Relaxed structures from a DFT study of these cases:
- butanethiol adsorbed on α-cristobalite SiO2(101) with 4.9 Si-H per nm²
- the reaction BuSH → SBu* + H* (by S-H scission, opening one of the surface's Si-O bonds; BuSH = butanethiol) on α-cristobalite SiO2(101) with 4.9 Si-H per nm²
- the reaction Si-H* + BuSH → Si-SBu* + H2 (BuSH = butanethiol) on α-cristobalite SiO2(101) with 4.9 Si-H per nm²

They can include metastable forms and reference structures, such as a clean host or a free molecule. Learned potentials proposed many of the starting structures, and made any amorphous part.

A slab (C4H24O56SSi32), relaxed in r2SCAN+rVV10 with the first 40 atoms held:
117
Lattice="12.8567 0 0 -2.0524 12.6918 0 0 0 30" pbc="T T F"
H 7.08 2.814 6
H 3.353 5.987 6
H -0.375 9.16 6
H 8.755 12.333 6
H 1.73 0.184 6.474
H 10.859 3.357 6.474
H 7.132 6.53 6.474
H 3.405 9.703 6.474
O 5.86 1.102 7.332
O 2.133 4.275 7.332
O 11.262 7.448 7.332
O 7.535 10.621 7.332
Si 6.589 2.542 7.355
Si 2.862 5.715 7.355
Si -0.866 8.888 7.355
Si 8.264 12.061 7.355
Si 2.254 0.294 7.843
O 9.266 0.518 7.774
Si 11.383 3.467 7.843
O 5.539 3.691 7.774
Si 7.656 6.64 7.843
O 1.812 6.864 7.774
Si 3.929 9.813 7.843
O 10.942 10.037 7.774
O 0 2.816 7.898
O 9.129 5.989 7.898
O 5.402 9.162 7.898
O 1.675 12.335 7.898
Si 5.232 0.017 8.345
O 2.383 1.84 8.29
Si 1.505 3.19 8.345
O 11.512 5.013 8.29
Si 10.634 6.363 8.345
O 7.785 8.186 8.29
Si 6.907 9.536 8.345
O 4.058 11.358 8.29
O 7.806 2.577 8.414
O 4.078 5.75 8.414
O 0.351 8.923 8.414
O 9.48 12.096 8.414
Si 9.103 1.719 8.843
Si 5.377 4.892 8.845
Si 1.649 8.065 8.846
Si 10.778 11.238 8.846
O 10.407 2.673 8.867
O 6.68 5.847 8.865
O 2.953 9.019 8.865
O -0.774 12.193 8.865
O 5.272 0.644 9.834
O 1.533 3.82 9.834
O 10.662 6.993 9.833
O 6.939 10.164 9.835
O 8.896 1.115 10.324
O 5.183 4.292 10.33
O 1.448 7.473 10.332
O 10.577 10.649 10.333
Si 4.704 0.38 11.319
O 0.217 2.129 11.332
Si 0.971 3.559 11.323
O 9.339 5.32 11.344
Si 10.109 6.742 11.326
O 5.627 8.477 11.342
Si 6.381 9.905 11.326
O 1.902 11.641 11.329
O 3.664 1.548 11.714
O -0.065 4.723 11.737
O 9.075 7.912 11.731
O 5.345 11.077 11.731
Si 9.506 1.286 11.809
Si 5.796 4.458 11.817
Si 2.058 7.632 11.821
Si -1.672 10.813 11.822
O 10.972 0.616 11.898
O 7.262 3.784 11.9
O 3.526 6.966 11.899
O -0.205 10.143 11.904
O 9.658 2.843 12.214
O 5.935 6.013 12.226
O 2.205 9.187 12.24
O -1.522 12.369 12.238
Si 12.479 1.014 12.343
Si 5.034 7.352 12.347
Si 1.305 10.528 12.345
O 5.903 0.418 12.404
O 2.182 3.588 12.395
Si 8.77 4.191 12.353
O 11.326 6.78 12.387
O 7.584 9.944 12.404
O 8.515 0.545 12.847
Si 3.496 2.735 12.809
O 4.8 3.695 12.837
Si -0.234 5.915 12.831
O 1.073 6.871 12.845
Si 8.899 9.093 12.832
O 10.195 10.063 12.85
Si 5.168 12.263 12.825
H 12.51 1.52 13.724
H 5.073 7.847 13.731
H 1.347 11.038 13.724
H 3.313 2.18 14.155
H -0.414 5.378 14.181
H 8.713 8.549 14.18
H 4.989 11.721 14.176
S 8.928 4.952 14.307
H 6.651 2.955 14.588
H 9.143 2.592 14.785
C 8.637 3.416 15.288
C 7.17 3.107 15.54
H 4.438 3.756 15.701
H 6.514 5.13 15.829
H 7.126 2.149 16.073
H 9.16 3.602 16.228
C 6.455 4.174 16.359
C 5 3.828 16.633
H 4.91 2.869 17.149
H 6.991 4.313 17.305
H 4.52 4.586 17.254

A slab (C4H26O56SSi32), relaxed in r2SCAN+rVV10 with the first 40 atoms held:
119
Lattice="12.8567 0 0 -2.0524 12.6918 0 0 0 30" pbc="T T F"
H 7.08 2.814 6
H 3.353 5.987 6
H -0.375 9.16 6
H 8.755 12.333 6
H 1.73 0.184 6.474
H 10.859 3.357 6.474
H 7.132 6.53 6.474
H 3.405 9.703 6.474
O 5.86 1.102 7.332
O 2.133 4.275 7.332
O 11.262 7.448 7.332
O 7.535 10.621 7.332
Si 6.589 2.542 7.355
Si 2.862 5.715 7.355
Si -0.866 8.888 7.355
Si 8.264 12.061 7.355
Si 2.254 0.294 7.843
O 9.266 0.518 7.774
Si 11.383 3.467 7.843
O 5.539 3.691 7.774
Si 7.656 6.64 7.843
O 1.812 6.864 7.774
Si 3.929 9.813 7.843
O 10.942 10.037 7.774
O 0 2.816 7.898
O 9.129 5.989 7.898
O 5.402 9.162 7.898
O 1.675 12.335 7.898
Si 5.232 0.017 8.345
O 2.383 1.84 8.29
Si 1.505 3.19 8.345
O 11.512 5.013 8.29
Si 10.634 6.363 8.345
O 7.785 8.186 8.29
Si 6.907 9.536 8.345
O 4.058 11.358 8.29
O 7.806 2.577 8.414
O 4.078 5.75 8.414
O 0.351 8.923 8.414
O 9.48 12.096 8.414
Si 9.104 1.719 8.846
Si 5.376 4.893 8.842
Si 1.649 8.065 8.845
Si 10.779 11.238 8.845
O 10.408 2.673 8.866
O 6.68 5.847 8.866
O 2.953 9.019 8.865
O -0.774 12.192 8.865
O 5.266 0.64 9.836
O 1.535 3.813 9.837
O 10.667 6.989 9.836
O 6.937 10.162 9.836
O 8.9 1.131 10.333
O 5.17 4.295 10.324
O 1.45 7.472 10.331
O 10.573 10.645 10.33
Si 4.692 0.37 11.318
O 0.219 2.108 11.325
Si 0.969 3.54 11.322
O 9.345 5.28 11.31
Si 10.098 6.711 11.319
O 5.611 8.459 11.315
Si 6.368 9.89 11.32
O 1.891 11.63 11.322
O 3.65 1.536 11.716
O -0.073 4.703 11.73
O 9.056 7.874 11.728
O 5.33 11.055 11.732
Si 9.501 1.283 11.826
Si 5.773 4.446 11.813
Si 2.043 7.628 11.825
Si -1.682 10.798 11.822
O 10.967 0.614 11.909
O 7.242 3.785 11.904
O 3.51 6.956 11.924
O -0.215 10.13 11.906
O 5.915 6.001 12.24
O 2.194 9.181 12.248
Si 12.478 1.004 12.349
O 9.648 2.836 12.256
Si 8.752 4.181 12.342
Si 5.026 7.351 12.339
Si 1.294 10.524 12.345
O -1.536 12.35 12.251
O 5.892 0.401 12.403
O 2.17 3.572 12.404
O 11.293 6.734 12.406
O 7.566 9.907 12.405
O 8.507 0.519 12.84
Si 3.481 2.714 12.825
O 4.784 3.676 12.827
Si -0.244 5.889 12.828
O 1.05 6.86 12.836
Si 8.887 9.063 12.822
O 10.181 10.032 12.836
Si 5.156 12.246 12.825
H 12.52 1.52 13.725
H 8.794 4.713 13.712
H 5.084 7.862 13.718
H 1.336 11.042 13.721
H 3.305 2.141 14.161
H -0.418 5.344 14.177
H 8.708 8.517 14.171
H 4.976 11.699 14.174
H 3.409 5.727 14.318
H 6.803 2.616 14.455
H 5.974 5.018 14.744
C 6.852 2.574 15.546
S 3.099 5.396 15.582
H 6.765 1.526 15.84
H 7.843 2.922 15.849
H 4.774 3.062 15.83
C 5.88 4.897 15.827
C 5.75 3.42 16.169
H 4.94 6.82 16.173
H 6.807 5.292 16.26
C 4.728 5.761 16.323
H 5.759 3.304 17.258
H 4.568 5.613 17.394

A slab (H16O56Si32), relaxed in r2SCAN+rVV10 with the first 40 atoms held:
104
Lattice="12.8567 0 0 -2.0524 12.6918 0 0 0 30" pbc="T T F"
H 7.08 2.814 6
H 3.353 5.987 6
H -0.375 9.16 6
H 8.755 12.333 6
H 1.73 0.184 6.474
H 10.859 3.357 6.474
H 7.132 6.53 6.474
H 3.405 9.703 6.474
O 5.86 1.102 7.332
O 2.133 4.275 7.332
O 11.262 7.448 7.332
O 7.535 10.621 7.332
Si 6.589 2.542 7.355
Si 2.862 5.715 7.355
Si -0.866 8.888 7.355
Si 8.264 12.061 7.355
Si 2.254 0.294 7.843
O 9.266 0.518 7.774
Si 11.383 3.467 7.843
O 5.539 3.691 7.774
Si 7.656 6.64 7.843
O 1.812 6.864 7.774
Si 3.929 9.813 7.843
O 10.942 10.037 7.774
O 0 2.816 7.898
O 9.129 5.989 7.898
O 5.402 9.162 7.898
O 1.675 12.335 7.898
Si 5.232 0.017 8.345
O 2.383 1.84 8.29
Si 1.505 3.19 8.345
O 11.512 5.013 8.29
Si 10.634 6.363 8.345
O 7.785 8.186 8.29
Si 6.907 9.536 8.345
O 4.058 11.358 8.29
O 7.806 2.577 8.414
O 4.078 5.75 8.414
O 0.351 8.923 8.414
O 9.48 12.096 8.414
Si 9.104 1.719 8.845
Si 5.376 4.892 8.845
Si 1.649 8.065 8.845
Si 10.778 11.238 8.845
O 10.408 2.673 8.865
O 6.68 5.846 8.865
O 2.953 9.019 8.865
O -0.774 12.192 8.865
O 5.265 0.642 9.836
O 1.537 3.815 9.836
O 10.667 6.989 9.836
O 6.94 10.161 9.836
O 8.9 1.126 10.33
O 5.172 4.299 10.33
O 1.445 7.472 10.33
O 10.575 10.645 10.33
Si 4.698 0.369 11.32
O 0.219 2.111 11.321
Si 0.971 3.542 11.321
O 9.347 5.283 11.318
Si 10.1 6.714 11.32
O 5.618 8.458 11.318
Si 6.372 9.887 11.32
O 1.892 11.631 11.321
O 3.66 1.535 11.73
O -0.068 4.707 11.73
O 9.061 7.879 11.729
O 5.334 11.053 11.73
Si 9.504 1.281 11.821
Si 5.777 4.455 11.821
Si 2.049 7.627 11.821
Si -1.678 10.8 11.821
O 10.97 0.612 11.903
O 7.243 3.785 11.903
O 3.515 6.957 11.906
O -0.212 10.13 11.905
O 9.652 2.834 12.246
O 5.925 6.008 12.244
O 2.198 9.181 12.245
O -1.53 12.353 12.247
Si 12.48 1.004 12.343
Si 8.752 4.177 12.342
Si 5.025 7.351 12.342
Si 1.297 10.523 12.343
O 5.899 0.396 12.403
O 2.172 3.57 12.403
O 11.299 6.74 12.403
O 7.572 9.912 12.404
O 8.512 0.518 12.838
Si 3.49 2.724 12.824
O 4.785 3.692 12.839
Si -0.238 5.895 12.824
O 1.056 6.865 12.838
Si 8.891 9.067 12.823
O 10.186 10.036 12.837
Si 5.164 12.241 12.823
H 12.521 1.52 13.72
H 8.795 4.696 13.717
H 5.069 7.868 13.718
H 1.339 11.039 13.719
H 3.31 2.179 14.173
H -0.416 5.351 14.174
H 8.713 8.522 14.173
H 4.985 11.697 14.173
